Relaxed point defects in AgCd2GaSe4 (Cm)

Each is one defect in a periodic cell, named by the atoms that it adds and removes. Nearby atoms may have rearranged, and its site needn't be the most stable one. Unless it was free, the lattice is the bulk crystal's, which may come from another functional.

Se in place of one Ga atom (Ag6Cd12Ga5Se25, charge +1), relaxed in r2SCAN+rVV10:
48
Lattice="4.4112 -6.2529 6.6523 4.4112 6.2529 6.6523 -10.911 -6.2529 6.5598" pbc="T T T"
Ga -1.575 -2.064 3.087
Se -1.559 -4.166 4.48
Se -1.651 -0.003 4.543
Se -5.448 -4.148 5.427
Se 2.171 -2.05 5.542
Se 2.173 2.044 5.545
Cd 0.712 -4.146 5.868
Cd 0.638 -0.004 5.892
Ag -3.139 -4.008 6.617
Ag 4.457 -2.201 6.846
Ag 4.464 2.204 6.846
Se -3.065 -6.256 8.001
Se -3.001 -2.005 8.202
Se 4.618 0 8.203
Se 4.741 -4.278 8.317
Se 4.738 4.284 8.317
Se -6.878 -6.253 8.535
Se 0.665 -4.181 8.609
Se 0.638 0 8.63
Cd -0.718 -6.255 9.537
Cd -0.727 -2.095 9.532
Cd -0.73 2.092 9.535
Cd -8.308 -8.391 9.587
Se -4.718 -6.265 9.638
Cd -8.305 -4.116 9.591
Ga 2.836 -4.199 9.739
Ga -4.849 -1.996 9.71
Ga 2.804 -0.004 9.709
Se 2.849 -2.094 11.13
Se -4.846 -0.004 11.158
Se -4.959 -8.705 11.269
Se -4.955 -3.807 11.269
Se -1.338 -6.253 12.01
Se -1.032 -2.101 12.078
Se 6.528 -0.005 12.078
Cd -2.478 0 12.327
Cd -2.66 -8.437 12.498
Cd -2.655 -4.066 12.497
Cd 5.12 -2.116 12.52
Ag 0.978 -6.258 13.201
Ag 1.272 -2.256 13.276
Ag 8.796 0.007 13.291
Se 1.408 -4.259 14.857
Se -2.589 -8.317 15.21
Se -2.591 -4.191 15.21
Se 5.075 -2.076 15.263
Cd -4.031 -6.256 16.1
Ga -0.441 -4.267 16.362

Ag in place of one Se atom (Ag7Cd12Ga6Se23, charge +1), relaxed in r2SCAN+rVV10:
48
Lattice="4.4112 -6.2529 6.6523 4.4112 6.2529 6.6523 -10.911 -6.2529 6.5598" pbc="T T T"
Ga -1.565 -2.049 3.06
Se -1.517 -4.173 4.451
Se -1.634 -0.003 4.537
Se -5.545 -4.228 5.5
Se 2.137 -2.063 5.495
Se 2.142 2.083 5.501
Cd 0.706 -4.147 5.931
Cd 0.665 0.011 5.89
Ag -3.181 -3.819 6.417
Ag 4.432 -2.126 6.723
Ag -3.253 -0.001 6.708
Ag 4.444 2.107 6.722
Ag -2.999 -6.239 7.843
Se 4.662 -4.219 8.236
Se 4.688 -0.008 8.209
Se 4.674 4.212 8.225
Se -2.97 -2.106 8.257
Se 0.654 0.001 8.632
Se -7.001 -6.247 8.675
Se 0.62 -4.162 8.658
Cd -8.412 -8.348 9.522
Cd -8.42 -4.151 9.527
Ga -4.721 -6.257 9.637
Cd -0.72 -6.257 9.578
Cd -0.703 -2.054 9.623
Cd -0.695 2.058 9.63
Ga 2.832 -4.211 9.718
Ga -4.862 -2.118 9.708
Ga 2.843 -0.011 9.671
Se -4.857 -8.337 11.133
Se -4.856 -4.175 11.131
Se 2.884 -2.089 11.115
Se -4.816 0.001 11.089
Se -1.158 -6.258 12.087
Se -1.136 -2.033 12.147
Se 6.536 0.008 12.144
Cd -2.598 -8.37 12.525
Cd -2.594 -4.146 12.525
Cd 5.114 -2.089 12.583
Cd -2.674 -0.005 12.657
Ag 1.219 -2.416 13.093
Ag -6.446 -0.002 13.174
Se 1.453 -4.15 14.909
Se -2.603 -8.334 15.25
Se -2.598 -4.167 15.248
Se 5.042 -2.091 15.312
Cd -4.001 -6.249 16.17
Ga -0.442 -4.137 16.354

Ag in place of one Se atom (Ag7Cd12Ga6Se23, charge +3), loosely relaxed in r2SCAN+rVV10:
48
Lattice="4.4112 -6.2529 6.6523 4.4112 6.2529 6.6523 -10.911 -6.2529 6.5598" pbc="T T T"
Ga -1.639 -2.007 2.985
Se -1.753 0.031 4.452
Se 2.143 1.871 5.401
Se 2.162 -1.941 5.452
Se -5.408 -4.282 5.62
Cd 0.816 -3.998 5.918
Cd 0.472 -0.034 5.955
Ag -2.916 -3.888 6.325
Ag 4.38 2.369 6.674
Ag -3.227 -0.076 6.898
Se 4.552 -3.899 8.017
Se 4.635 0.18 8.123
Se 4.565 4.43 8.138
Se -3.024 -2.282 8.291
Se 0.548 -4.127 8.624
Se -7.061 -6.273 8.666
Se 0.497 -0.025 8.657
Cd -8.645 -4.233 9.399
Cd -8.586 -8.33 9.456
Ga 2.744 -0.018 9.512
Ga 2.801 -4.218 9.572
Ga -4.927 -2.185 9.718
Cd -0.821 -2.092 9.727
Cd -0.839 2.04 9.721
Cd -0.264 -6.262 9.883
Ga -5.504 -6.334 10.422
Se 2.976 -2.076 10.971
Se 3.001 2.064 10.959
Se -4.552 -8.43 11.103
Se -4.815 -0.068 11.099
Se -4.794 -4.195 11.282
Se -1.121 -6.291 12.238
Se 6.382 -0.054 12.238
Se -1.048 -2.124 12.272
Cd -2.554 -0.061 12.49
Cd 5.187 -2.353 12.59
Cd -2.531 -4.195 12.716
Cd -2.417 -8.442 12.773
Ag -6.305 -7.943 12.945
Ag 3.526 -0.027 12.89
Ag 1.454 -2.42 12.984
Ag -6.488 -12.241 13.093
Se 1.393 -4.106 14.903
Se 4.952 -2.17 15.3
Se -2.716 -8.37 15.408
Se -2.723 -4.204 15.389
Cd -4.172 -6.288 16.237
Ga -0.513 -4.245 16.324

Ag in place of one Se atom (Ag7Cd12Ga6Se23, charge -1), relaxed in r2SCAN+rVV10:
48
Lattice="4.4112 -6.2529 6.6523 4.4112 6.2529 6.6523 -10.911 -6.2529 6.5598" pbc="T T T"
Ga -1.61 -2.072 3.071
Se -1.661 -4.204 4.473
Se -1.63 0.002 4.517
Se 2.127 -2.082 5.451
Se 2.153 2.068 5.452
Se -5.302 -4.222 5.592
Cd 0.649 0.002 5.875
Cd 0.633 -4.108 5.963
Ag -3.325 -4.835 7.53
Se -3.005 -2.197 8.147
Se 4.651 -0.007 8.135
Se 4.633 -4.19 8.198
Se 4.622 4.179 8.203
Se -7.119 -6.252 8.621
Se 0.616 0.01 8.605
Se 0.6 -4.186 8.688
Cd -1.214 -6.247 9.096
Ga -4.701 -6.254 9.421
Cd -8.452 -8.369 9.463
Cd -8.446 -4.13 9.461
Cd -0.745 -2.062 9.632
Cd -0.75 2.078 9.647
Ga 2.812 -4.19 9.715
Ga -4.798 -2.086 9.732
Ga 2.841 -0.004 9.669
Se -4.762 -8.415 11.143
Se -4.745 -4.087 11.134
Se 2.789 -2.062 11.108
Se -4.753 -0.002 11.131
Se -1.181 -6.259 11.736
Se 6.481 0.004 12.116
Se -0.872 -2.032 12.234
Cd -2.459 -8.401 12.522
Cd -2.439 -4.106 12.523
Cd 5.076 -2.157 12.611
Cd -2.5 -0.01 12.587
Ag 3.108 -0.015 12.975
Ag -6.432 -8.388 13.172
Ag -6.399 -4.132 13.176
Ag 1.035 -6.235 13.278
Ag 1.062 -1.399 14.201
Se 1.405 -4.042 14.811
Se -2.565 -8.3 15.259
Se -2.568 -4.201 15.26
Se 5.003 -2.055 15.336
Cd -4.064 -6.253 16.129
Ga -0.393 -4.165 16.391
Ag -2.083 -6.26 19.832

Ag in place of one Se atom (Ag7Cd12Ga6Se23, charge -3), relaxed in r2SCAN+rVV10:
48
Lattice="4.4112 -6.2529 6.6523 4.4112 6.2529 6.6523 -10.911 -6.2529 6.5598" pbc="T T T"
Ga -1.574 -1.948 3.087
Se -1.562 0.001 4.54
Se -1.688 -3.733 4.603
Se 2.225 -2.052 5.406
Se 2.227 2.064 5.422
Se -5.296 -4.242 5.556
Cd 0.599 -4.001 5.92
Cd 0.719 0.006 5.97
Ag -3.31 -4.845 7.482
Se 4.586 -4.197 8.122
Se -3.037 -2.199 8.144
Se 4.572 4.224 8.109
Se 4.504 -0.02 8.351
Se -7.125 -6.258 8.584
Se 0.634 -4.196 8.627
Se 0.682 -0.009 8.683
Cd -1.197 -6.262 8.932
Cd -8.531 -8.329 9.397
Cd -8.52 -4.185 9.414
Ga -4.634 -6.253 9.464
Cd -0.713 -2.082 9.579
Cd -0.709 2.057 9.59
Ga 2.841 -4.3 9.743
Ga -4.803 -2.085 9.76
Ga 2.814 -0.009 10.209
Se -4.752 0.004 11.108
Se -4.698 -8.468 11.167
Se -4.725 -4.028 11.192
Se 2.737 -2.509 11.255
Se -1.174 -6.255 11.645
Se 6.361 0.005 12.113
Se -0.888 -2.026 12.197
Cd -2.396 -8.391 12.547
Cd -2.41 -4.123 12.541
Cd 5.008 -2.236 12.583
Cd -2.514 -0.007 12.579
Ag 3.044 0.039 12.778
Ag -6.351 -8.251 13.203
Ag 1.013 -6.254 13.23
Ag -6.364 -4.262 13.262
Ag 1.126 -1.425 14.077
Se 1.391 -4.061 14.788
Se -2.581 -8.315 15.277
Se -2.581 -4.194 15.273
Se 5.034 -2.067 15.286
Cd -4.117 -6.255 16.121
Ga -0.383 -4.17 16.396
Ag -2.161 -6.226 19.709

Ag in place of one Cd atom (Ag7Cd11Ga6Se24, charge -1), loosely relaxed in r2SCAN+rVV10:
48
Lattice="4.4112 -6.2529 6.6523 4.4112 6.2529 6.6523 -10.911 -6.2529 6.5598" pbc="T T T"
Ga -1.59 -2.052 3.065
Se -1.553 -4.149 4.496
Se -1.639 0.002 4.462
Se -5.529 -4.16 5.435
Se 2.123 -2.001 5.521
Se 2.121 2.016 5.521
Cd 0.734 -4.105 5.894
Ag 0.509 0.005 5.892
Ag -10.865 -6.267 6.592
Ag -3.178 -4.168 6.604
Ag -3.188 0.003 6.614
Se -2.992 -6.256 8.172
Se 4.677 -4.176 8.235
Se -2.993 -2.083 8.181
Se 4.668 -0.001 8.233
Se 4.678 4.158 8.238
Se -7.018 -6.246 8.602
Se 0.635 -4.149 8.631
Se 0.685 0.008 8.609
Cd -0.732 -6.249 9.546
Cd -0.723 -2.027 9.541
Cd -0.717 2.042 9.548
Cd -8.432 -8.322 9.576
Cd -8.436 -4.172 9.576
Ga -4.829 -6.255 9.661
Ga 2.82 -4.202 9.714
Ga -4.831 -2.085 9.665
Ga 2.817 0.003 9.724
Se -4.834 -8.334 11.102
Se -4.829 -4.17 11.097
Se 2.855 -2.101 11.145
Se -4.832 0.001 11.105
Se -1.123 -6.25 12.086
Se -1.118 -2.084 12.081
Se 6.54 0.004 12.148
Cd -2.582 -8.333 12.531
Cd -2.579 -4.166 12.53
Cd 5.14 -2.136 12.543
Cd -2.571 0.004 12.533
Ag -6.473 -8.354 13.237
Ag -6.468 -4.164 13.222
Ag 1.227 -2.095 13.259
Se 1.423 -4.171 14.84
Se -2.61 -8.339 15.257
Se -2.606 -4.155 15.256
Se 5.05 -2.093 15.282
Cd -4.017 -6.245 16.173
Ga -0.418 -4.167 16.32

Ag in place of one Ga atom (Ag7Cd12Ga5Se24, charge -2), relaxed in r2SCAN+rVV10:
48
Lattice="4.4112 -6.2529 6.6523 4.4112 6.2529 6.6523 -10.911 -6.2529 6.5598" pbc="T T T"
Ag -0.007 -0.003 0.005
Ga -1.578 -2.098 3.071
Se -1.579 -4.176 4.459
Se -1.624 -0.002 4.509
Se 2.08 -2.097 5.444
Se 2.079 2.101 5.447
Se -5.438 -4.205 5.455
Cd 0.648 0.001 5.896
Cd 0.631 -4.18 5.955
Ag 4.404 -2.146 6.65
Ag 4.406 2.139 6.647
Ag -3.105 -4.091 6.668
Se -2.733 -6.262 7.941
Se 4.651 -0.003 8.148
Se 4.638 -4.191 8.231
Se -3.026 -2.026 8.233
Se 4.636 4.185 8.229
Se -7.082 -6.253 8.554
Se 0.646 0.002 8.623
Se 0.657 -4.154 8.666
Cd -8.396 -8.293 9.456
Cd -8.397 -4.214 9.461
Ag -4.664 -6.262 9.643
Cd -0.781 -6.247 9.552
Cd -0.778 -2.075 9.567
Cd -0.776 2.082 9.566
Ga 2.835 -4.159 9.725
Ga 2.847 -0.003 9.677
Ga -4.828 -2.084 9.795
Se 2.838 -2.081 11.109
Se -4.825 -8.492 11.206
Se -4.82 -4.026 11.205
Se -4.826 -0.006 11.162
Se -1.213 -6.256 12.084
Se -1.017 -2.05 12.109
Se 6.503 0.002 12.087
Cd -2.578 -8.435 12.539
Cd -2.57 -4.074 12.537
Cd 5.044 -2.069 12.609
Cd -2.57 -0.004 12.596
Ag 1.101 -6.257 13.246
Ag 1.322 -2.182 13.316
Se 1.385 -4.24 14.888
Se -2.578 -8.335 15.277
Se -2.577 -4.172 15.275
Se 5.066 -2.092 15.319
Cd -4.018 -6.253 16.099
Ga -0.419 -4.183 16.447

Ag in place of one Ga atom (Ag7Cd12Ga5Se24, charge -1, atomic moments summing to 0.8 μB), relaxed in r2SCAN+rVV10:
48
Lattice="4.4112 -6.2529 6.6523 4.4112 6.2529 6.6523 -10.911 -6.2529 6.5598" pbc="T T T"
Ga -1.589 -2.086 3.078
Se -1.577 -4.179 4.463
Se -1.641 0.002 4.524
Se -5.455 -4.212 5.446
Se 2.099 -2.092 5.448
Se 2.1 2.092 5.45
Cd 0.658 -4.175 5.928
Cd 0.659 0 5.871
Ag -3.146 -4.101 6.666
Se -2.768 -6.258 7.969
Se 4.648 -0.002 8.143
Se 4.627 -4.196 8.233
Se -3.017 -2.057 8.221
Se 4.626 4.192 8.232
Se -7.08 -6.255 8.562
Se 0.651 -4.153 8.649
Se 0.651 0.002 8.606
Cd -8.404 -8.29 9.461
Cd -8.405 -4.221 9.463
Cd -0.742 -6.249 9.553
Cd -0.739 -2.068 9.564
Cd -0.736 2.072 9.566
Ag -4.668 -6.262 9.683
Ga 2.822 -4.166 9.729
Ga 2.845 -0.004 9.675
Ga -4.854 -2.082 9.784
Se 2.839 -2.076 11.12
Se -4.812 -0.003 11.141
Se -4.822 -8.492 11.204
Se -4.82 -4.024 11.2
Se -1.194 -6.258 12.081
Se -1.037 -2.056 12.097
Se 6.521 0.002 12.088
Cd -2.579 -8.424 12.547
Cd -2.578 -4.09 12.546
Cd 5.074 -2.077 12.583
Cd -2.584 -0.01 12.616
Ag -6.489 -8.404 13.221
Ag -6.485 -4.109 13.218
Ag -6.487 -0.003 13.211
Ag 1.094 -6.255 13.303
Ag 1.275 -2.164 13.316
Se 1.397 -4.203 14.875
Se -2.589 -8.338 15.271
Se -2.589 -4.171 15.27
Se 5.062 -2.094 15.303
Cd -4.027 -6.255 16.101
Ga -0.443 -4.178 16.435

Cd in place of one Se atom (Ag6Cd13Ga6Se23, charge +2), loosely relaxed in r2SCAN+rVV10:
48
Lattice="4.4112 -6.2529 6.6523 4.4112 6.2529 6.6523 -10.911 -6.2529 6.5598" pbc="T T T"
Ga -1.533 -2.067 3.048
Se -1.497 -4.181 4.441
Se -1.644 -0.012 4.522
Se -5.545 -4.218 5.502
Se 2.13 -2.051 5.487
Se 2.149 2.067 5.504
Cd 0.73 -4.154 5.902
Cd 0.648 0.015 5.889
Ag -3.165 -3.828 6.384
Ag -3.262 0.001 6.728
Ag 4.431 2.123 6.742
Ag 4.376 -2.108 6.768
Cd -3.095 -6.24 7.912
Se 4.673 -4.213 8.222
Se -2.962 -2.133 8.24
Se 4.691 0.012 8.209
Se 4.692 4.235 8.197
Se -7.063 -6.248 8.64
Se 0.656 -4.129 8.631
Se 0.652 -0.008 8.628
Cd -8.435 -8.38 9.525
Cd -8.449 -4.131 9.538
Cd -0.698 -2.055 9.623
Cd -0.683 2.043 9.632
Cd -0.398 -6.271 9.674
Ga 2.856 -4.207 9.712
Ga -4.874 -2.103 9.656
Ga 2.841 -0.016 9.664
Ga -5.002 -6.251 9.861
Se 2.902 -2.095 11.104
Se -4.83 -0.004 11.059
Se -4.886 -8.344 11.171
Se -4.862 -4.154 11.161
Se -1.162 -6.26 12.082
Se -1.125 -2.031 12.149
Se 6.556 0.004 12.142
Cd -2.596 -8.364 12.534
Cd -2.572 -4.144 12.536
Cd 5.136 -2.09 12.549
Cd -2.669 -0.002 12.575
Ag 1.241 -2.414 13.071
Ag -6.437 0.028 13.164
Se 1.46 -4.129 14.903
Se -2.62 -8.339 15.239
Se -2.606 -4.173 15.241
Se 5.087 -2.144 15.278
Cd -4.008 -6.253 16.172
Ga -0.453 -4.151 16.321

Cd in place of one Se atom (Ag6Cd13Ga6Se23, charge -2), relaxed in r2SCAN+rVV10:
48
Lattice="4.4112 -6.2529 6.6523 4.4112 6.2529 6.6523 -10.911 -6.2529 6.5598" pbc="T T T"
Ga -1.571 -1.855 3.046
Se -1.521 -3.74 4.478
Se -1.542 0.006 4.597
Se 2.264 -2.073 5.448
Se -5.439 -4.242 5.465
Se 2.277 2.058 5.455
Cd 0.666 -4.024 6.003
Cd 0.789 -0.004 5.958
Ag -3.158 -3.624 6.52
Ag 4.515 -2.021 6.821
Ag 4.532 2.035 6.832
Se 4.653 -4.268 8.171
Se 4.651 4.284 8.17
Se -2.99 -1.906 8.332
Se 4.506 0.003 8.44
Se -6.883 -6.255 8.668
Se 0.582 -4.298 8.677
Se 0.777 -0.006 8.684
Cd -1.499 -6.259 8.996
Cd -8.413 -8.273 9.44
Cd -8.415 -4.242 9.446
Cd -0.594 -2.082 9.554
Cd -0.585 2.07 9.561
Ga -4.361 -6.26 9.663
Ga 2.84 -4.386 9.699
Ga -4.844 -2.053 9.84
Ga 2.807 -0.001 10.257
Se 2.907 -2.503 11.132
Se -4.797 -8.502 11.247
Se -4.797 -4.008 11.24
Se -4.816 0.003 11.215
Se -1.218 -6.262 11.691
Se -1.036 -2.029 12.11
Se 6.323 -0.004 12.097
Cd -2.495 -8.379 12.555
Cd -2.498 -4.148 12.554
Cd 5.091 -2.244 12.659
Cd -2.593 -0.008 12.695
Cd 2.293 0.01 12.939
Ag 0.954 -6.233 13.16
Ag 1.253 -2.609 13.16
Ag 8.65 0.014 13.173
Se 1.433 -4.319 14.983
Se -2.569 -8.323 15.282
Se -2.567 -4.19 15.281
Se 4.992 -1.961 15.33
Cd -4.073 -6.257 16.128
Ga -0.426 -4.197 16.486

Cd in place of one Se atom (Ag6Cd13Ga6Se23, charge +1, atomic moments summing to 0.6 μB), relaxed in r2SCAN+rVV10:
48
Lattice="4.4112 -6.2529 6.6523 4.4112 6.2529 6.6523 -10.911 -6.2529 6.5598" pbc="T T T"
Ga -1.537 -2.067 3.065
Se -1.512 -4.18 4.446
Se -1.657 -0.001 4.524
Se -5.532 -4.223 5.494
Se 2.116 -2.065 5.497
Se 2.125 2.073 5.508
Cd 0.711 -4.172 5.915
Cd 0.638 0.007 5.884
Ag -3.155 -3.866 6.427
Ag 4.405 -2.115 6.732
Ag 4.429 2.117 6.725
Cd -2.905 -6.243 7.896
Se 4.678 -4.201 8.23
Se -2.991 -2.104 8.233
Se 4.68 0.002 8.202
Se 4.686 4.21 8.22
Se 0.667 -4.115 8.642
Se 0.646 -0.003 8.625
Se -7.087 -6.248 8.653
Cd -8.422 -8.372 9.529
Cd -8.43 -4.131 9.538
Cd -0.448 -6.26 9.625
Cd -0.725 -2.049 9.61
Cd -0.715 2.045 9.616
Ga -4.869 -6.259 9.724
Ga 2.863 -4.19 9.72
Ga -4.87 -2.099 9.714
Ga 2.837 -0.008 9.668
Se 2.901 -2.081 11.104
Se -4.824 -0.002 11.09
Se -4.89 -8.397 11.164
Se -4.881 -4.117 11.16
Se -1.21 -6.258 12.046
Se -1.115 -2.035 12.143
Se 6.569 0.004 12.137
Cd -2.617 -8.388 12.526
Cd -2.607 -4.124 12.526
Cd 5.124 -2.074 12.567
Cd -2.661 -0.006 12.626
Ag 1.258 -2.375 13.094
Ag -6.429 0.01 13.2
Ag 1.095 -6.249 13.351
Se 1.432 -4.147 14.89
Se -2.606 -8.329 15.24
Se -2.601 -4.178 15.238
Se 5.088 -2.143 15.295
Cd -4.011 -6.251 16.159
Ga -0.453 -4.162 16.363

Cd in place of one Ag atom (Ag5Cd13Ga6Se24, charge +1), relaxed in r2SCAN+rVV10:
48
Lattice="4.4112 -6.2529 6.6523 4.4112 6.2529 6.6523 -10.911 -6.2529 6.5598" pbc="T T T"
Ga -1.604 -2.072 3.079
Se -1.567 -4.153 4.484
Se -1.579 0.003 4.503
Se -5.496 -4.142 5.447
Se 2.143 -2.074 5.473
Se 2.141 2.081 5.477
Cd 0.679 0.003 5.93
Cd 0.654 -4.111 5.955
Ag -3.166 -4.16 6.626
Ag -3.198 -0.014 6.624
Cd 4.351 -6.252 6.662
Se -2.988 -6.26 8.154
Se 4.665 -4.157 8.222
Se -2.995 -2.08 8.191
Se 4.675 -0.001 8.228
Se 4.666 4.156 8.218
Se -6.994 -6.25 8.585
Se 0.652 0.005 8.647
Se 0.638 -4.169 8.656
Cd -8.377 -8.319 9.509
Cd -8.377 -4.185 9.514
Cd -0.784 -6.248 9.569
Cd -0.761 -2.069 9.567
Cd -0.758 2.082 9.564
Ga -4.806 -6.252 9.66
Ga 2.806 -4.175 9.734
Ga -4.834 -2.117 9.667
Ga 2.832 -0.001 9.708
Se -4.829 -8.324 11.101
Se -4.828 -4.177 11.099
Se 2.839 -2.096 11.142
Se -4.809 0.002 11.133
Se -1.112 -6.244 12.102
Se -1.091 -2.094 12.1
Se 6.47 0 12.095
Cd -2.564 -8.329 12.508
Cd -2.567 -4.161 12.511
Cd -2.501 0.01 12.523
Cd 5.058 -2.139 12.605
Ag -6.443 -8.315 13.212
Ag -6.438 -4.195 13.209
Ag 1.235 -2.115 13.284
Se 1.417 -4.192 14.842
Se -2.6 -8.344 15.246
Se -2.598 -4.158 15.248
Se 5.05 -2.072 15.307
Cd -3.976 -6.252 16.118
Ga -0.42 -4.13 16.319

Cd in place of one Ga atom (Ag6Cd13Ga5Se24, charge -1), relaxed in r2SCAN+rVV10:
48
Lattice="4.4112 -6.2529 6.6523 4.4112 6.2529 6.6523 -10.911 -6.2529 6.5598" pbc="T T T"
Ga -1.577 -2.092 3.072
Se -1.564 -4.173 4.466
Se -1.619 0 4.505
Se -5.462 -4.204 5.447
Se 2.098 -2.083 5.471
Se 2.095 2.088 5.472
Cd 0.657 -4.174 5.941
Cd 0.642 0.001 5.908
Ag -10.891 -6.263 6.575
Ag -3.13 -4.111 6.628
Ag 4.407 -2.126 6.686
Ag 4.402 2.108 6.691
Se -2.75 -6.258 7.987
Se 4.644 -4.193 8.233
Se -3.016 -2.052 8.209
Se 4.666 -0.009 8.189
Se 4.644 4.179 8.234
Se -7.157 -6.251 8.526
Se 0.648 0 8.634
Se 0.66 -4.152 8.659
Cd -8.42 -8.331 9.493
Cd -8.422 -4.171 9.494
Cd -4.743 -6.258 9.63
Cd -0.726 -6.253 9.562
Cd -0.771 -2.079 9.56
Cd -0.768 2.081 9.559
Ga 2.835 -4.163 9.724
Ga -4.828 -2.067 9.743
Ga 2.842 -0.006 9.691
Se 2.847 -2.085 11.121
Se -4.842 -0.002 11.134
Se -4.828 -8.507 11.212
Se -4.835 -4.008 11.214
Se -1.182 -6.255 12.085
Se -1.054 -2.058 12.099
Se 6.525 0.003 12.114
Cd -2.556 -8.41 12.542
Cd -2.562 -4.105 12.54
Cd -2.58 -0.004 12.536
Cd 5.068 -2.074 12.593
Ag 1.144 -6.256 13.261
Ag 1.28 -2.151 13.276
Se 1.4 -4.209 14.859
Se -2.586 -8.335 15.267
Se -2.584 -4.167 15.267
Se 5.072 -2.1 15.31
Cd -4.005 -6.249 16.134
Ga -0.413 -4.196 16.39

Ga in place of one Se atom (Ag6Cd12Ga7Se23, charge +1), relaxed in r2SCAN+rVV10:
48
Lattice="4.4112 -6.2529 6.6523 4.4112 6.2529 6.6523 -10.911 -6.2529 6.5598" pbc="T T T"
Ga -1.518 -2.084 2.999
Se -1.52 -4.164 4.409
Se -1.644 0.001 4.468
Se -5.495 -4.235 5.457
Se 2.12 -2.067 5.501
Se 2.122 2.085 5.504
Cd 0.714 -4.186 5.854
Cd 0.65 0.009 5.874
Ag -3.129 -4 6.484
Ga -3.104 -6.255 7.634
Se 4.727 -4.201 8.198
Se -2.971 -2.132 8.185
Se 4.688 -0.018 8.163
Se 4.726 4.173 8.194
Se -7.031 -6.246 8.642
Se 0.673 -4.136 8.604
Se 0.655 0.003 8.608
Cd -8.389 -8.327 9.532
Cd -8.389 -4.163 9.536
Ga -4.703 -6.257 9.625
Cd -0.701 -2.06 9.57
Ga 2.855 0.001 9.642
Cd -0.699 2.064 9.572
Ga 2.893 -4.168 9.653
Ga -4.844 -2.099 9.703
Cd -0.136 -6.247 9.896
Se -4.841 -8.407 11.129
Se -4.839 -4.103 11.125
Se 2.902 -2.087 11.06
Se -4.795 0.002 11.06
Se -1.245 -6.257 12.148
Se -1.087 -2.029 12.106
Se 6.609 0.011 12.115
Cd -2.616 -8.436 12.545
Cd -2.617 -4.081 12.548
Cd 5.13 -2.047 12.513
Cd -2.655 -0.006 12.63
Ag 1.282 -2.25 13.124
Ag -6.452 -8.387 13.225
Ag -6.447 -4.162 13.227
Ag -6.391 -0.015 13.204
Ag 1.106 -6.246 13.379
Se 1.445 -4.112 14.837
Se -2.59 -8.334 15.247
Se -2.591 -4.161 15.249
Se 5.082 -2.107 15.26
Cd -4.009 -6.248 16.129
Ga -0.432 -4.153 16.35

Ga in place of one Se atom (Ag6Cd12Ga7Se23, charge +3), relaxed in r2SCAN+rVV10:
48
Lattice="4.4112 -6.2529 6.6523 4.4112 6.2529 6.6523 -10.911 -6.2529 6.5598" pbc="T T T"
Ga -1.475 -2.165 2.979
Se -1.504 -4.182 4.47
Se -1.572 -0.065 4.469
Se 2.213 -1.957 5.369
Se 2.272 2.086 5.434
Se -5.552 -4.168 5.469
Cd 0.775 -4.045 5.851
Cd 0.704 0.073 5.905
Ag -3.176 -4.026 6.525
Ag 4.328 -2.51 6.804
Ag -3.086 0.086 6.798
Ga -4.219 -6.24 7.477
Se 4.698 3.824 8.033
Se 4.662 -0.234 8.122
Se 4.717 -4.535 8.235
Se -2.92 -2.111 8.191
Se 0.746 -4.065 8.599
Se 0.669 0.047 8.629
Se -6.74 -6.237 8.669
Cd -8.47 -8.282 9.372
Cd -8.386 -4.165 9.439
Ga -4.855 -1.968 9.579
Cd -0.655 -2.04 9.585
Cd -0.662 2.134 9.571
Ga 2.916 -4.202 9.715
Ga 2.863 0.015 9.663
Cd -0.063 -6.218 9.807
Ga -5.66 -6.147 10.817
Se -4.49 -3.994 11.036
Se -4.989 0.089 10.986
Se 3.005 -2.079 11.085
Se -4.856 -8.396 11.367
Se -1.004 -6.198 12.144
Cd -2.717 0.061 12.13
Se 6.59 0.106 12.071
Se -1.056 -1.898 12.155
Cd -2.513 -8.233 12.549
Cd 5.275 -2.04 12.5
Cd -2.385 -4.092 12.649
Ag -6.203 -4.605 12.958
Ag 1.387 -2.132 13.126
Ag -6.496 -0.324 13.186
Se 1.456 -3.974 14.878
Se -2.612 -8.323 15.221
Se 5.149 -2.102 15.22
Se -2.618 -4.119 15.264
Cd -4.037 -6.239 16.097
Ga -0.457 -4.033 16.305

Ga in place of one Se atom (Ag6Cd12Ga7Se23, charge -1), relaxed in r2SCAN+rVV10:
48
Lattice="4.4112 -6.2529 6.6523 4.4112 6.2529 6.6523 -10.911 -6.2529 6.5598" pbc="T T T"
Ga -1.539 -2.072 3.021
Ga -1.554 0.001 4.302
Se -1.541 -4.208 4.47
Se 1.905 -1.875 5.391
Se 1.925 1.908 5.395
Se -5.526 -4.16 5.458
Cd 0.732 -4.135 5.84
Cd 0.213 0.026 6.275
Ag -3.152 -4.192 6.58
Ag -2.589 -0.01 6.598
Ag -10.783 -6.289 6.701
Se 4.651 -4.009 8.022
Se 4.633 3.955 8.033
Se -2.967 -6.255 8.18
Se -3.018 -2.098 8.179
Se 4.679 -0.036 8.207
Se 0.652 -4.098 8.534
Se -6.994 -6.25 8.643
Se 0.664 0.012 8.864
Cd -8.548 -8.313 9.427
Cd -8.537 -4.184 9.429
Cd -0.663 -6.236 9.456
Cd -0.778 -2.133 9.563
Cd -0.786 2.153 9.563
Ga -4.784 -6.248 9.694
Ga 2.883 -4.187 9.665
Ga -4.797 -2.098 9.727
Ga 2.91 -0.005 9.779
Se 2.885 -2.053 11.124
Se -4.814 0.003 11.135
Se -4.69 -8.279 11.156
Se -4.689 -4.221 11.159
Se -0.686 -6.244 12.064
Se -1.108 -2.072 12.11
Se 6.626 0.018 12.141
Cd 5.155 -2.089 12.499
Cd -2.362 -8.205 12.578
Cd -2.36 -4.279 12.572
Cd -2.576 0.009 12.582
Ag -6.625 -8.206 12.974
Ag -6.611 -4.383 12.995
Ag 1.269 -2.069 13.228
Se 1.391 -4.163 14.824
Se 5.055 -2.132 15.191
Se -2.574 -8.353 15.297
Se -2.582 -4.143 15.292
Cd -4.009 -6.249 16.154
Ga -0.39 -4.152 16.369
